Relaxed structures from a DFT study of interstitial H in amorphous Ga-Zn oxide (Ga:Zn = 1:2)

They can include metastable forms and reference structures, such as a clean host or a free molecule. Learned potentials proposed many of the starting structures, and made any amorphous part.

A periodic cell (Ga24HO84Zn48, charge +1), relaxed in r2SCAN:
157
Lattice="12.6149 0 0 0 12.6149 0 0 0 12.6149" pbc="T T T"
Zn 6.258 1.184 0.207
Zn 3.942 5.93 0.181
Ga 1.202 7.251 0.156
O 11.232 0.543 0.649
O 4.59 12.556 0.65
Zn 11.967 2.384 0.886
O 0.972 3.433 0.926
O 1.448 12.587 0.902
Zn 6.772 3.916 1.002
O 8.578 4.566 1.016
Zn 10.538 6.825 1.008
O 8.294 0.762 1.069
O 12.308 7.653 1.084
O 9.095 8.09 1.132
O 4.441 9.223 1.184
H 4.548 4.201 1.329
O 2.486 6.681 1.355
O 5.145 4.959 1.469
Ga 8.129 11.517 1.522
Ga 3.063 0.227 1.659
Zn 5.004 10.876 1.787
Zn 12.457 12.571 1.95
O 6.32 2.316 2.192
Zn 3.284 8.344 2.336
O 3.22 1.92 2.484
Ga 1.584 2.851 2.575
O 9.391 10.724 2.578
O 6.61 11.422 2.55
O 12.61 1.911 2.769
Zn 8.794 5.123 2.843
Ga 0.029 8.292 2.767
Ga 9.406 8.848 2.75
O 1.609 9.144 2.898
Zn 8.093 1.885 2.965
O 10.308 6.274 3.027
O 3.179 11.579 3.003
Zn 2.09 6.036 3.202
Ga 4.898 2.2 3.362
Zn 5.133 5.572 3.374
O 11.145 9.009 3.457
O 1.698 4.266 3.732
O 7.067 5.77 3.723
O 3.783 6.925 3.669
O 12.525 11.86 3.725
Zn 10.837 10.934 3.839
Zn 1.538 10.742 3.926
O 8.906 3.511 4.047
O 0.425 6.875 3.998
O 4.667 3.84 4.164
O 8.556 0.614 4.261
O 8.455 8.539 4.343
Zn 6.976 12.147 4.267
O 5.262 0.738 4.509
Zn 12.378 1.027 4.501
Ga 11.367 6.152 4.505
Ga 7.227 7.274 4.774
Zn 3.878 11.947 4.751
O 11.629 4.355 5.027
Ga 0.823 3.91 5.317
Zn 3.752 8.03 5.258
O 1.094 2.099 5.376
Ga 10.204 3.189 5.369
O 3.789 10.017 5.387
Zn 7.688 4.439 5.454
O 5.74 7.98 5.596
Zn 0.643 7.954 5.724
O 10.977 1.548 5.773
O 0.713 9.905 5.777
O 7.195 11.041 5.84
O 10.347 10.999 5.765
Zn 9.455 0.202 5.886
Zn 8.722 9.817 5.859
Ga 4.747 3.827 6.006
Zn 5.632 9.912 6.037
O 11.255 7.13 6.089
O 6.461 3.107 6.201
O 2.657 12.363 6.192
O 7.657 6.252 6.337
Zn 5.354 1.223 6.395
O 2.34 7.399 6.439
O 3.793 2.41 6.587
Ga 2.251 1.449 6.672
O 4.455 5.462 6.719
O 9.211 3.742 6.846
Zn 2.394 10.529 6.819
Ga 11.884 10.565 6.773
O 1.37 4.668 6.859
Zn 9.267 7.047 7.064
Zn 5.859 6.728 7.227
Ga 2.725 5.846 7.306
Zn 7.836 2.421 7.448
Zn 12.036 1.407 7.527
O 8.492 0.538 7.557
O 8.697 8.856 7.6
O 12.605 12.07 7.609
Zn 7.06 11.659 7.842
O 5.749 10.127 7.948
O 5.601 0.313 7.973
Zn 11.707 7.305 8.007
O 1.253 1.936 8.145
O 11.413 9.348 8.098
O 2.682 9.621 8.466
Zn 10.072 4.237 8.619
O 10.075 6.289 8.62
O 10.631 2.023 8.76
Zn 1.105 3.933 8.756
O 5.389 7.723 8.793
Zn 7.12 8.893 8.945
Ga 4.433 9.374 8.927
Ga 9.692 9.855 8.983
Ga 9.491 0.636 9.142
O 2.657 5.394 9.112
O 10.373 11.61 9.056
O 7.115 2.371 9.208
O 11.87 4.28 9.406
O 7.962 10.653 9.386
Ga 12.152 11.859 9.411
Ga 5.597 1.338 9.483
O 0.206 7.278 9.557
O 4.083 2.31 9.701
Zn 2.327 1.5 9.846
O 5.872 4.964 9.927
Zn 4.101 4.21 10.125
Zn 2.181 6.92 10.238
Zn 2.179 10.362 10.203
Zn 9.291 6.852 10.302
Zn 12.094 8.913 10.288
Zn 11.841 2.523 10.363
Ga 7.097 3.724 10.425
O 8.797 4.463 10.384
O 12.32 0.661 10.532
Zn 5.924 6.786 10.501
O 10.117 8.835 10.532
O 0.287 10.62 10.542
O 1.246 2.978 10.622
Zn 12.014 5.782 10.576
O 7.607 7.777 10.649
O 2.549 12.348 10.631
O 4.243 10.087 10.658
O 8.921 0.594 10.881
O 5.981 0.228 10.957
Zn 7.592 11.706 10.963
O 4.207 7.059 11.323
Zn 4.303 11.961 11.353
O 1.88 8.453 11.541
O 1.032 5.741 11.692
Zn 0.9 12.462 11.747
O 10.497 5.978 11.856
O 6.717 2.903 12.021
Ga 1.755 4.032 12.007
O 3.541 4.203 12.033
Zn 8.603 8.933 12.027
Ga 9.541 4.387 12.075
Zn 3.871 8.808 12.059
O 10.55 2.819 12.155
Ga 9.693 1.068 12.447
O 7.928 10.667 12.53

A periodic cell (Ga24HO84Zn48, charge +1), relaxed in HSE06:
157
Lattice="12.6149 0 0 0 12.6149 0 0 0 12.6149" pbc="T T T"
Zn 6.268 1.186 0.2
Zn 3.93 5.936 0.177
Ga 1.187 7.219 0.169
O 11.205 0.554 0.674
O 4.587 12.549 0.652
Zn 11.947 2.394 0.904
O 0.974 3.416 0.919
O 1.458 12.592 0.889
Zn 6.769 3.915 1
O 8.575 4.567 1.022
Zn 10.526 6.821 1.02
O 8.284 0.756 1.06
O 12.298 7.636 1.088
O 9.084 8.085 1.148
O 4.413 9.226 1.168
H 4.55 4.211 1.298
O 2.475 6.667 1.361
O 5.144 4.962 1.456
Ga 8.129 11.518 1.525
Ga 3.065 0.227 1.657
Zn 5.014 10.864 1.764
Zn 12.469 12.578 1.93
O 6.322 2.323 2.203
Zn 3.27 8.338 2.326
O 3.224 1.918 2.481
O 6.613 11.4 2.549
Ga 1.59 2.849 2.564
O 9.387 10.721 2.575
O 0.006 1.914 2.765
Ga 0.015 8.28 2.762
Ga 9.392 8.854 2.756
Zn 8.79 5.122 2.851
O 1.59 9.134 2.888
Zn 8.091 1.89 2.978
O 10.315 6.254 3.04
O 3.155 11.587 3.001
Zn 2.089 6.034 3.214
Ga 4.898 2.2 3.362
Zn 5.135 5.567 3.36
O 11.134 9 3.446
O 1.694 4.255 3.727
O 7.064 5.777 3.727
O 3.785 6.927 3.661
O 12.508 11.863 3.704
Zn 10.836 10.919 3.839
Zn 1.515 10.743 3.889
O 0.42 6.874 3.994
O 8.91 3.515 4.064
O 4.672 3.838 4.164
O 8.545 0.607 4.259
O 8.449 8.535 4.348
Zn 6.972 12.135 4.264
O 5.258 0.738 4.506
Zn 12.37 1.03 4.487
Ga 11.373 6.148 4.514
Zn 3.87 11.947 4.738
Ga 7.227 7.27 4.781
O 11.633 4.354 5.036
Ga 0.824 3.899 5.31
Zn 3.759 8.025 5.255
O 1.083 2.092 5.38
Ga 10.208 3.195 5.38
O 3.812 10.016 5.373
Zn 7.694 4.434 5.469
O 5.744 7.966 5.607
Zn 0.642 7.955 5.72
O 10.972 1.552 5.762
O 0.707 9.908 5.774
O 7.197 11.033 5.841
O 10.353 10.999 5.765
Zn 9.453 0.202 5.88
Zn 8.727 9.815 5.868
Ga 4.747 3.827 6.002
O 11.271 7.121 6.098
Zn 5.641 9.895 6.055
O 6.456 3.111 6.209
O 2.677 12.371 6.199
O 7.663 6.251 6.336
Zn 5.334 1.229 6.395
O 2.34 7.388 6.429
O 3.784 2.418 6.571
Ga 2.249 1.45 6.663
O 4.45 5.452 6.727
O 1.379 4.658 6.845
Zn 2.407 10.521 6.781
Ga 11.886 10.568 6.776
O 9.217 3.739 6.855
Zn 9.265 7.046 7.073
Zn 5.856 6.714 7.231
Ga 2.72 5.84 7.299
Zn 12.039 1.402 7.517
Zn 7.834 2.418 7.454
O 8.506 0.542 7.561
O 8.71 8.856 7.611
O 12.596 12.069 7.616
Zn 7.065 11.661 7.838
O 5.622 0.329 7.973
Zn 11.685 7.327 8.033
O 5.758 10.131 7.961
O 1.258 1.936 8.136
O 11.416 9.358 8.098
O 2.712 9.623 8.433
Zn 10.066 4.246 8.635
O 10.066 6.296 8.634
Zn 1.101 3.936 8.747
O 10.645 2.009 8.76
O 5.414 7.732 8.794
Ga 4.447 9.367 8.928
Zn 7.136 8.904 8.955
Ga 9.706 9.855 8.994
Ga 9.502 0.632 9.141
O 2.647 5.4 9.103
O 10.379 11.608 9.067
O 7.117 2.384 9.213
O 11.869 4.275 9.406
O 7.978 10.661 9.384
Ga 12.149 11.864 9.416
Ga 5.611 1.343 9.485
O 0.188 7.278 9.579
O 4.105 2.323 9.691
Zn 2.349 1.525 9.829
O 5.878 4.974 9.949
Zn 4.107 4.22 10.131
Zn 2.206 10.435 10.117
Zn 2.152 6.911 10.245
Zn 9.303 6.873 10.32
Zn 12.117 8.92 10.335
Zn 11.849 2.513 10.355
Ga 7.097 3.729 10.43
O 8.797 4.453 10.395
O 12.318 0.651 10.547
Zn 5.923 6.8 10.509
O 10.133 8.847 10.545
O 0.323 10.63 10.521
O 1.25 2.976 10.616
Zn 12.007 5.771 10.583
O 4.223 10.09 10.648
O 2.571 12.374 10.614
O 7.614 7.787 10.663
O 8.934 0.598 10.877
O 5.988 0.231 10.954
Zn 7.61 11.712 10.964
O 4.203 7.067 11.325
Zn 4.316 11.96 11.353
O 1.845 8.424 11.562
O 1.019 5.718 11.703
Zn 0.928 12.448 11.73
O 10.486 5.975 11.863
O 6.713 2.908 12.02
Ga 1.752 4.018 12.005
O 3.531 4.207 12.035
Zn 3.816 8.812 12.046
Zn 8.588 8.935 12.047
Ga 9.534 4.387 12.082
O 10.539 2.824 12.17
Ga 9.688 1.073 12.449
O 7.924 10.673 12.535

A periodic cell (Ga24HO84Zn48, charge -1), relaxed in r2SCAN:
157
Lattice="12.6149 0 0 0 12.6149 0 0 0 12.6149" pbc="T T T"
Zn 6.169 1.244 0.223
Ga 1.22 7.271 0.179
Zn 4.019 5.798 0.288
O 11.178 0.509 0.612
O 4.544 12.585 0.627
Zn 11.902 2.362 0.885
O 0.937 3.366 0.854
Zn 6.527 4.041 0.943
O 1.409 12.512 0.885
O 8.221 0.751 1.008
Zn 10.567 6.894 1.04
O 8.508 4.351 1.118
O 12.336 7.712 1.111
O 9.113 8.157 1.086
O 4.357 9.233 1.169
O 5.483 5.507 1.41
O 2.461 6.646 1.39
Ga 8.109 11.496 1.447
Ga 3.012 0.247 1.642
Zn 4.913 10.885 1.796
Zn 12.412 12.553 1.92
O 6.214 2.336 2.124
Zn 3.273 8.291 2.354
O 3.111 1.911 2.516
O 9.385 10.754 2.531
O 6.598 11.322 2.478
Ga 1.504 2.904 2.571
O 12.564 1.89 2.729
Ga 9.403 8.875 2.727
Zn 8.704 5.172 2.818
Ga 0.062 8.349 2.795
Zn 8.01 1.97 2.881
O 1.634 9.207 2.925
O 10.227 6.352 3.012
O 3.208 11.593 2.974
Ga 4.821 2.259 3.323
Zn 5.169 5.628 3.258
Zn 2.095 5.968 3.285
O 11.142 9.046 3.45
O 3.745 6.928 3.729
O 12.507 11.888 3.71
O 1.481 4.251 3.765
Zn 10.811 10.973 3.808
O 7.09 5.79 3.867
O 8.807 3.519 3.961
O 0.413 6.919 4.01
Zn 1.551 10.812 3.961
O 4.581 3.914 4.087
O 8.496 0.647 4.154
Zn 6.961 12.133 4.161
O 8.456 8.604 4.328
O 5.29 0.742 4.407
Ga 11.35 6.165 4.438
Zn 12.313 1.066 4.467
Zn 3.932 11.979 4.727
O 11.559 4.36 4.854
Ga 7.285 7.318 4.863
Ga 10.129 3.206 5.212
Zn 3.791 8.057 5.282
Zn 7.566 4.499 5.439
O 3.838 10.051 5.396
O 0.837 2.125 5.606
Ga 0.711 3.994 5.564
O 5.782 8.032 5.646
O 10.864 1.571 5.682
O 10.32 11.071 5.725
Zn 9.359 0.264 5.811
Zn 0.58 7.985 5.779
O 0.688 9.928 5.763
O 7.218 11.115 5.82
Ga 4.371 3.912 5.933
Zn 8.729 9.858 5.851
O 2.466 12.305 5.956
O 11.316 7.059 6.108
Zn 5.676 9.952 6.059
O 6.316 3.216 6.189
Zn 5.532 1.346 6.276
O 3.817 2.222 6.328
O 2.329 4.458 6.348
O 7.79 6.345 6.421
O 2.321 7.469 6.481
Ga 2.251 1.383 6.588
O 9.168 3.736 6.718
Ga 11.873 10.661 6.725
O 4.644 5.539 6.763
Zn 2.389 10.516 6.773
Zn 9.467 7.132 7.14
Ga 2.903 5.943 7.275
Zn 6.025 6.743 7.305
Zn 12.138 1.541 7.359
Zn 7.735 2.559 7.42
O 12.454 4.423 7.431
O 8.504 0.677 7.532
O 12.579 12.184 7.544
O 8.718 8.888 7.581
Zn 7.083 11.737 7.826
O 5.641 0.406 7.889
Zn 12.034 6.338 7.855
O 5.77 10.196 7.971
O 11.399 9.496 8.057
O 1.415 1.881 8.155
Zn 10.433 4.116 8.206
O 2.7 9.707 8.454
Zn 1.33 3.854 8.6
O 10.15 6.047 8.604
O 10.767 2.17 8.725
O 5.372 7.778 8.802
Zn 7.146 8.932 8.949
Ga 4.442 9.426 8.924
Ga 9.713 9.934 8.938
O 2.636 5.374 9.028
O 10.36 11.736 9.044
Ga 9.535 0.782 9.078
O 7.117 2.449 9.217
O 7.982 10.713 9.34
Ga 12.159 11.9 9.344
Ga 5.607 1.377 9.442
O 0.193 7.086 9.457
O 4.069 2.321 9.66
Zn 2.33 1.472 9.867
O 5.828 5.018 9.852
Zn 12.074 8.831 9.884
Zn 4.104 4.218 10.113
H 11.499 4.271 10.053
Zn 9.175 6.638 10.229
Zn 2.189 6.842 10.271
Zn 2.148 10.289 10.252
Zn 11.835 2.553 10.43
O 10.109 8.801 10.41
O 0.242 10.574 10.413
O 12.359 0.686 10.506
O 1.169 3.087 10.497
Ga 7.031 3.795 10.454
Zn 5.861 6.823 10.516
O 8.631 4.66 10.605
O 7.598 7.761 10.584
Zn 11.939 5.75 10.661
O 4.233 10.057 10.684
O 2.54 12.325 10.653
O 8.921 0.721 10.806
O 5.965 0.239 10.904
Zn 7.625 11.791 10.909
O 4.107 6.957 11.32
Zn 4.311 11.938 11.342
O 1.861 8.445 11.507
O 0.993 5.762 11.708
Zn 0.869 12.389 11.725
Zn 8.71 8.937 11.915
O 6.562 2.943 12.002
Ga 1.713 4.049 11.969
O 3.49 4.184 11.97
O 10.483 5.967 11.972
Zn 3.873 8.717 12.054
O 10.503 2.82 12.17
Ga 9.479 4.404 12.2
Ga 9.636 1.085 12.433
O 8.022 10.69 12.423

A periodic cell (Ga24HO84Zn48, charge -1), relaxed in HSE06:
157
Lattice="12.6149 0 0 0 12.6149 0 0 0 12.6149" pbc="T T T"
Zn 6.172 1.243 0.224
Ga 1.219 7.267 0.176
Zn 4.016 5.796 0.282
O 11.155 0.521 0.638
O 4.539 12.578 0.627
Zn 11.887 2.369 0.902
O 0.93 3.364 0.852
O 1.416 12.516 0.871
O 8.215 0.746 1
Zn 6.531 4.035 0.952
Zn 10.565 6.897 1.045
O 8.511 4.346 1.127
O 12.336 7.71 1.1
O 9.11 8.156 1.096
O 4.354 9.232 1.165
O 5.476 5.498 1.405
O 2.453 6.645 1.387
Ga 8.106 11.498 1.448
Ga 3.012 0.248 1.637
Zn 4.915 10.883 1.788
Zn 12.427 12.562 1.906
O 6.215 2.334 2.136
Zn 3.265 8.288 2.343
O 3.115 1.912 2.506
O 9.379 10.758 2.533
O 6.598 11.318 2.477
Ga 1.509 2.906 2.558
O 12.58 1.89 2.729
Ga 9.392 8.888 2.725
Zn 8.71 5.172 2.825
Ga 0.052 8.342 2.781
Zn 8.01 1.978 2.895
O 1.618 9.201 2.908
O 10.245 6.331 3.014
O 3.193 11.601 2.969
Ga 4.819 2.257 3.323
Zn 5.172 5.631 3.251
Zn 2.09 5.971 3.283
O 11.136 9.042 3.429
O 3.743 6.931 3.721
O 12.498 11.89 3.695
O 1.48 4.247 3.754
Zn 10.814 10.96 3.809
O 7.092 5.796 3.869
Zn 1.534 10.806 3.932
O 8.818 3.525 3.974
O 0.409 6.926 4.001
O 4.587 3.909 4.087
O 8.482 0.651 4.162
Zn 6.956 12.133 4.16
O 8.457 8.6 4.326
O 5.277 0.745 4.41
Ga 11.359 6.164 4.442
Zn 12.319 1.068 4.462
Zn 3.912 11.983 4.72
O 11.568 4.364 4.864
Ga 7.289 7.318 4.862
Ga 10.138 3.213 5.222
Zn 3.793 8.052 5.279
Zn 7.576 4.5 5.442
O 3.847 10.05 5.386
O 0.839 2.12 5.613
Ga 0.716 3.984 5.554
O 5.786 8.024 5.642
O 10.867 1.577 5.671
O 10.326 11.071 5.724
Zn 9.364 0.27 5.809
Zn 0.584 7.993 5.768
O 0.684 9.937 5.763
O 7.215 11.107 5.815
Ga 4.381 3.917 5.928
Zn 8.731 9.861 5.851
O 2.485 12.317 5.983
O 11.327 7.054 6.109
Zn 5.677 9.94 6.067
O 6.321 3.223 6.195
Zn 5.52 1.36 6.276
O 3.813 2.243 6.34
O 2.319 4.465 6.333
O 7.794 6.349 6.415
O 2.32 7.461 6.475
Ga 2.257 1.393 6.595
O 9.178 3.734 6.723
Ga 11.874 10.667 6.729
O 4.631 5.535 6.765
Zn 2.4 10.513 6.759
Zn 9.466 7.131 7.146
Ga 2.89 5.934 7.266
Zn 6.016 6.738 7.292
Zn 12.143 1.538 7.359
Zn 7.738 2.565 7.43
O 12.449 4.42 7.439
O 8.513 0.686 7.533
O 8.731 8.893 7.585
O 12.572 12.185 7.553
Zn 7.082 11.74 7.815
O 5.657 0.422 7.889
Zn 12.023 6.331 7.867
O 5.772 10.201 7.972
O 11.403 9.514 8.065
O 1.42 1.883 8.157
Zn 10.448 4.112 8.208
O 2.725 9.697 8.439
Zn 1.318 3.854 8.608
O 10.139 6.048 8.612
O 10.774 2.157 8.729
O 5.404 7.79 8.798
Ga 4.458 9.424 8.924
Ga 9.716 9.942 8.943
O 2.627 5.376 9.018
Zn 7.162 8.94 8.955
O 10.362 11.739 9.048
Ga 9.54 0.778 9.076
O 7.114 2.457 9.224
O 7.988 10.723 9.332
Ga 12.155 11.899 9.348
Ga 5.615 1.377 9.445
O 0.18 7.089 9.466
O 4.077 2.315 9.667
Zn 2.335 1.476 9.867
O 5.825 5.014 9.865
Zn 12.065 8.838 9.894
H 11.492 4.27 10.043
Zn 4.102 4.213 10.119
Zn 9.155 6.611 10.239
Zn 2.165 10.299 10.214
Zn 2.179 6.835 10.275
Zn 11.834 2.531 10.435
O 10.113 8.834 10.421
O 0.261 10.581 10.409
O 12.362 0.669 10.52
O 1.16 3.085 10.501
Ga 7.021 3.79 10.464
Zn 5.862 6.823 10.51
O 8.615 4.652 10.629
O 7.606 7.761 10.59
O 2.551 12.323 10.642
Zn 11.931 5.755 10.673
O 4.237 10.055 10.676
O 8.933 0.719 10.805
O 5.969 0.238 10.901
Zn 7.636 11.791 10.91
O 4.11 6.96 11.318
Zn 4.318 11.937 11.338
O 1.859 8.438 11.511
O 0.986 5.758 11.713
Zn 0.882 12.338 11.71
Zn 8.711 8.941 11.921
O 6.541 2.945 12.005
Ga 1.7 4.046 11.969
O 3.471 4.187 11.967
O 10.471 5.96 11.979
Zn 3.864 8.719 12.048
O 10.495 2.82 12.179
Ga 9.476 4.398 12.211
Ga 9.632 1.085 12.434
O 8.019 10.693 12.428

A periodic cell (Ga24HO84Zn48, charge -1), relaxed in r2SCAN:
157
Lattice="12.6149 0 0 0 12.6149 0 0 0 12.6149" pbc="T T T"
Ga 9.563 1.113 0.011
Ga 1.217 7.283 0.129
Zn 11.91 2.559 0.215
O 11.281 0.504 0.315
Zn 6.22 1.259 0.279
Zn 4.123 5.931 0.258
O 9.956 2.871 0.534
O 4.586 12.578 0.67
O 1.008 3.367 0.8
Zn 6.54 4.161 0.904
O 8.336 5.073 0.916
O 1.403 12.568 0.856
Zn 10.506 6.798 0.964
O 8.159 0.632 1.15
O 12.312 7.574 1.093
O 9.169 8.156 1.103
O 4.391 9.253 1.15
O 2.485 6.674 1.323
O 5.463 5.56 1.47
Ga 3.007 0.253 1.607
Ga 8.019 11.402 1.556
Zn 12.351 0.191 1.836
Zn 4.906 10.893 1.834
O 6.279 2.398 2.138
Zn 3.297 8.311 2.31
O 3.146 1.921 2.463
Ga 1.483 2.84 2.492
O 9.346 10.69 2.587
O 6.545 11.268 2.644
O 12.531 1.949 2.747
Zn 8.699 5.176 2.775
Ga 0.036 8.262 2.759
Ga 9.446 8.802 2.774
O 1.602 9.148 2.822
Zn 8.068 1.98 2.915
O 3.146 11.598 2.963
O 10.236 6.361 3.076
Zn 2.098 6.045 3.177
Ga 4.837 2.283 3.271
Zn 5.17 5.66 3.301
O 11.18 9.033 3.466
O 1.63 4.277 3.624
O 12.495 11.925 3.604
O 3.74 6.966 3.703
Zn 10.843 10.975 3.747
Zn 1.464 10.778 3.774
O 7.097 5.755 3.909
O 8.907 3.561 3.979
O 0.418 6.888 4.029
O 4.619 3.915 4.091
Zn 6.937 12.225 4.243
O 8.487 0.718 4.272
O 5.214 0.803 4.442
O 8.493 8.557 4.375
Zn 12.359 1.064 4.461
Ga 11.349 6.168 4.509
Zn 3.859 11.979 4.704
Ga 7.277 7.304 4.867
O 11.61 4.37 5.01
Ga 0.815 3.95 5.233
Ga 10.175 3.2 5.299
Zn 3.769 8.093 5.252
O 1.074 2.142 5.35
O 3.832 10.074 5.382
Zn 7.716 4.523 5.481
O 5.76 8.024 5.619
O 0.72 9.932 5.726
O 10.342 11.057 5.685
O 10.969 1.583 5.76
Zn 0.604 7.963 5.817
Zn 8.724 9.886 5.835
O 7.201 11.11 5.828
Zn 9.444 0.247 5.851
Ga 4.76 3.892 5.917
Zn 5.664 9.952 6.039
O 6.455 3.153 6.156
O 11.351 7.015 6.202
O 2.678 12.404 6.176
Zn 5.336 1.279 6.332
O 3.792 2.489 6.53
O 7.743 6.353 6.452
O 2.365 7.502 6.477
Ga 2.269 1.497 6.595
O 1.398 4.794 6.724
O 4.511 5.519 6.67
Ga 11.886 10.628 6.679
O 9.187 3.725 6.799
Zn 2.403 10.545 6.774
Zn 9.406 7.194 7.146
Ga 2.788 5.913 7.248
Zn 5.927 6.756 7.257
Zn 7.795 2.426 7.399
Zn 12.043 1.489 7.52
O 12.562 12.165 7.488
O 8.507 0.561 7.555
O 8.727 8.964 7.6
Zn 7.067 11.691 7.829
O 5.599 0.342 7.901
Zn 11.908 6.291 7.998
O 5.795 10.139 7.96
O 1.303 2 8.082
O 11.418 9.558 8.094
O 2.715 9.705 8.459
Zn 1.251 3.931 8.62
Zn 10.003 4.162 8.667
O 9.979 6.183 8.654
O 10.582 2.087 8.766
O 5.399 7.743 8.803
Ga 4.455 9.396 8.922
O 12.029 4.492 8.98
O 2.73 5.365 9.028
Zn 7.162 8.934 8.976
Ga 9.722 9.971 8.982
Ga 9.409 0.693 9.19
O 7.116 2.337 9.187
O 10.385 11.741 9.191
Ga 12.207 11.85 9.297
Ga 5.581 1.317 9.45
O 7.98 10.739 9.403
O 0.238 7.146 9.485
O 4.058 2.277 9.634
Zn 2.323 1.341 9.746
O 5.961 4.942 9.887
Zn 12.114 8.851 9.922
Zn 4.176 4.187 10.064
O 0.078 0.753 10.215
Zn 2.217 6.872 10.217
Zn 9.387 6.926 10.326
Zn 2.18 10.297 10.263
Zn 11.505 2.381 10.44
Ga 7.142 3.667 10.443
O 8.896 4.231 10.453
Zn 5.927 6.769 10.493
O 10.129 8.857 10.47
O 0.259 10.591 10.457
O 1.591 3.107 10.577
Zn 12.057 5.584 10.627
O 7.622 7.777 10.627
O 4.312 10.054 10.668
O 2.587 12.271 10.674
O 5.969 0.258 10.95
H 0.689 2.817 10.86
O 8.886 0.725 10.952
Zn 7.604 11.774 11.007
O 4.16 6.997 11.261
Zn 4.342 11.919 11.382
O 1.9 8.469 11.502
O 1.101 5.738 11.675
Zn 0.822 12.391 11.703
O 10.518 5.904 11.828
O 3.738 4.231 11.997
Zn 3.916 8.739 12.031
Zn 8.603 8.939 12.005
O 6.748 2.942 12.074
Ga 1.976 4.145 12.106
Ga 9.425 4.381 12.23
O 7.848 10.632 12.52

A periodic cell (Ga24HO84Zn48, charge -1), relaxed in HSE06:
157
Lattice="12.6149 0 0 0 12.6149 0 0 0 12.6149" pbc="T T T"
Ga 9.538 1.124 0.034
Ga 1.185 7.223 0.122
Zn 4.042 5.855 0.236
Zn 6.233 1.262 0.284
O 11.239 0.535 0.371
Zn 11.835 2.568 0.383
O 9.854 2.868 0.644
O 4.59 12.563 0.656
O 1.012 3.304 0.782
O 1.441 12.554 0.843
Zn 6.554 4.158 0.907
O 8.328 5.088 0.92
Zn 10.487 6.813 0.986
O 8.129 0.61 1.149
O 12.303 7.558 1.101
O 9.146 8.164 1.138
O 4.358 9.252 1.123
O 2.458 6.666 1.323
O 5.395 5.502 1.444
Ga 3.033 0.249 1.611
Ga 8.017 11.392 1.572
Zn 12.382 0.16 1.81
Zn 4.923 10.87 1.809
O 6.291 2.397 2.148
Zn 3.275 8.305 2.288
O 3.165 1.911 2.468
Ga 1.506 2.829 2.475
O 9.343 10.696 2.611
O 12.537 1.95 2.704
O 6.544 11.24 2.655
Zn 8.696 5.189 2.782
Ga 0.028 8.254 2.755
Ga 9.433 8.815 2.797
O 1.586 9.143 2.838
Zn 8.097 1.987 2.904
O 3.151 11.596 2.957
O 10.236 6.356 3.096
Zn 2.093 6.051 3.178
Ga 4.856 2.282 3.279
Zn 5.167 5.659 3.276
O 11.175 9.025 3.461
O 1.627 4.274 3.592
O 12.487 11.928 3.588
O 3.741 6.973 3.689
Zn 1.46 10.794 3.74
Zn 10.853 10.954 3.779
O 7.085 5.775 3.905
O 8.908 3.576 3.996
O 0.411 6.892 4.032
O 4.635 3.911 4.096
Zn 6.953 12.215 4.243
O 8.49 0.722 4.271
O 5.228 0.797 4.443
Zn 12.327 1.082 4.421
O 8.49 8.556 4.397
Ga 11.35 6.178 4.521
Zn 3.88 11.966 4.69
Ga 7.271 7.306 4.878
O 11.618 4.379 5.003
Ga 0.817 3.945 5.198
Zn 3.775 8.083 5.25
O 1.072 2.139 5.29
Ga 10.18 3.223 5.306
O 3.859 10.068 5.375
Zn 7.709 4.522 5.476
O 5.759 8.012 5.641
O 10.361 11.067 5.712
Zn 9.454 0.258 5.85
O 10.975 1.606 5.753
Zn 0.598 7.98 5.813
O 0.697 9.946 5.761
O 7.21 11.103 5.835
Ga 4.755 3.887 5.919
Zn 8.741 9.89 5.857
Zn 5.678 9.937 6.069
O 2.675 12.397 6.142
O 6.451 3.16 6.174
O 11.348 7.02 6.21
Zn 5.339 1.289 6.333
O 7.738 6.348 6.45
Ga 2.257 1.49 6.523
O 3.783 2.473 6.486
O 2.357 7.478 6.459
O 1.437 4.739 6.69
O 4.503 5.501 6.691
Zn 2.412 10.535 6.736
Ga 11.889 10.652 6.741
O 9.194 3.739 6.798
Ga 2.773 5.896 7.235
Zn 9.384 7.199 7.16
Zn 5.921 6.735 7.271
Zn 7.814 2.43 7.392
Zn 12.027 1.508 7.54
O 8.546 0.575 7.567
O 8.737 8.975 7.623
O 12.543 12.19 7.555
Zn 7.099 11.693 7.825
O 5.658 0.369 7.9
O 1.333 1.965 8.042
Zn 11.87 6.342 8.034
O 5.8 10.157 7.985
O 11.409 9.572 8.133
O 2.742 9.696 8.419
Zn 1.22 3.908 8.585
Zn 9.985 4.187 8.666
O 9.95 6.202 8.676
O 10.6 2.12 8.799
O 5.424 7.757 8.809
O 12.018 4.518 8.939
Ga 4.466 9.388 8.922
O 2.692 5.361 9.014
Zn 7.178 8.949 8.994
Ga 9.734 9.991 9.017
Ga 9.427 0.735 9.216
O 7.205 2.354 9.204
O 10.387 11.769 9.249
O 7.996 10.753 9.409
Ga 12.193 11.949 9.372
Ga 5.684 1.33 9.452
O 0.192 7.165 9.524
Zn 2.547 1.362 9.579
O 4.191 2.339 9.551
O 5.982 4.966 9.887
Zn 4.188 4.237 10.05
Zn 12.12 8.897 9.972
Zn 2.158 6.85 10.215
Zn 2.201 10.358 10.172
O 0.015 0.85 10.326
Zn 9.386 6.946 10.359
Zn 11.444 2.566 10.526
O 1.551 2.982 10.488
Ga 7.15 3.692 10.452
O 8.896 4.252 10.486
Zn 5.926 6.789 10.517
O 10.132 8.884 10.507
O 0.309 10.658 10.457
H 0.871 2.284 10.607
Zn 12.012 5.547 10.639
O 7.62 7.8 10.65
O 2.635 12.341 10.585
O 4.248 10.053 10.661
O 5.987 0.251 10.941
O 8.885 0.741 10.971
Zn 7.639 11.778 11.022
O 4.151 6.976 11.268
Zn 4.362 11.916 11.366
O 1.85 8.42 11.508
O 1.064 5.681 11.665
Zn 0.93 12.437 11.674
O 3.627 4.199 11.928
O 10.49 5.928 11.851
Ga 1.867 4.034 12.002
Zn 3.843 8.715 12.016
Zn 8.589 8.942 12.036
O 6.698 2.949 12.055
Ga 9.441 4.374 12.258
O 7.836 10.634 12.538
